Relaxed crystal structures

CaBiI2 (R-3m), relaxed in rev-vdW-DF2:
{"group": "R-3m", "cell": {"a": 4.419, "c": 56.613}, "sites": [["Bi", "6c", 0, 0, 0.3185], ["Ca", "6c", 0, 0, 0.4382], ["I", "6c", 0, 0, 0.0731], ["I", "6c", 0, 0, 0.1968]]}

BiMgI2 (R-3m), relaxed in rev-vdW-DF2:
{"group": "R-3m", "cell": {"a": 4.221, "c": 56.359}, "sites": [["Bi", "6c", 0, 0, 0.3177], ["Mg", "6c", 0, 0, 0.4398], ["I", "6c", 0, 0, 0.077], ["I", "6c", 0, 0, 0.1974]]}

BiMgI2 (R-3m), relaxed in r2SCAN+rVV10:
{"group": "R-3m", "cell": {"a": 4.202, "c": 56.862}, "sites": [["Bi", "6c", 0, 0, 0.318], ["Mg", "6c", 0, 0, 0.4398], ["I", "6c", 0, 0, 0.0774], ["I", "6c", 0, 0, 0.1978]]}

BiCdI2 (R-3m), relaxed in rev-vdW-DF2:
{"group": "R-3m", "cell": {"a": 4.306, "c": 55.035}, "sites": [["Bi", "6c", 0, 0, 0.3176], ["Cd", "6c", 0, 0, 0.4382], ["I", "6c", 0, 0, 0.0735], ["I", "6c", 0, 0, 0.1974]]}

BiMgI2 (R-3m), no spin, relaxed in rev-vdW-DF2:
{"group": "R-3m", "cell": {"a": 4.214, "c": 56.392}, "sites": [["Bi", "6c", 0, 0, 0.349], ["Mg", "6c", 0, 0, 0.4398], ["I", "6c", 0, 0, 0.2564], ["I", "6c", 0, 0, 0.1359]]}

CaBiBr2 (R-3m), relaxed in rev-vdW-DF2:
{"group": "R-3m", "cell": {"a": 4.264, "c": 52.903}, "sites": [["Bi", "6c", 0, 0, 0.3498], ["Ca", "6c", 0, 0, 0.4413], ["Br", "6c", 0, 0, 0.2546], ["Br", "6c", 0, 0, 0.1372]]}

BiBr (C2/m), relaxed in rev-vdW-DF2:
{"group": "C2/m", "cell": {"a": 13.66, "b": 4.26, "c": 10.236, "beta": 109.24}, "sites": [["Bi", "4i", 0.1688, 0, 0.4886], ["Bi", "4i", 0.2125, 0, 0.8027], ["Br", "4i", 0.1307, 0, 0.1249], ["Br", "4i", 0.4442, 0, 0.2531]]}

Bi2TeBr (R-3m), relaxed in rev-vdW-DF2:
{"group": "R-3m", "cell": {"a": 4.397, "c": 50.621}, "sites": [["Bi", "6c", 0, 0, 0.3166], ["Bi", "6c", 0, 0, 0.4371], ["Te", "6c", 0, 0, 0.0694], ["Br", "6c", 0, 0, 0.1947]]}

CaBiBr2 (R-3m), relaxed in r2SCAN+rVV10:
{"group": "R-3m", "cell": {"a": 4.254, "c": 52.902}, "sites": [["Bi", "6c", 0, 0, 0.3497], ["Ca", "6c", 0, 0, 0.4412], ["Br", "6c", 0, 0, 0.2546], ["Br", "6c", 0, 0, 0.1371]]}

CaBiBr2 (P-3m1), relaxed in rev-vdW-DF2:
{"group": "P-3m1", "cell": {"a": 4.297, "c": 34.273}, "sites": [["Bi", "2d", "2/3", "1/3", 0.04], ["Bi", "2c", 0, 0, 0.0905], ["Br", "2d", "2/3", "1/3", 0.1855], ["Ca", "2c", 0, 0, 0.2301], ["Br", "2d", "1/3", "2/3", 0.2748], ["Br", "2d", "2/3", "1/3", 0.3654], ["Ca", "2c", 0, 0, 0.41], ["Br", "2d", "1/3", "2/3", 0.4547]]}
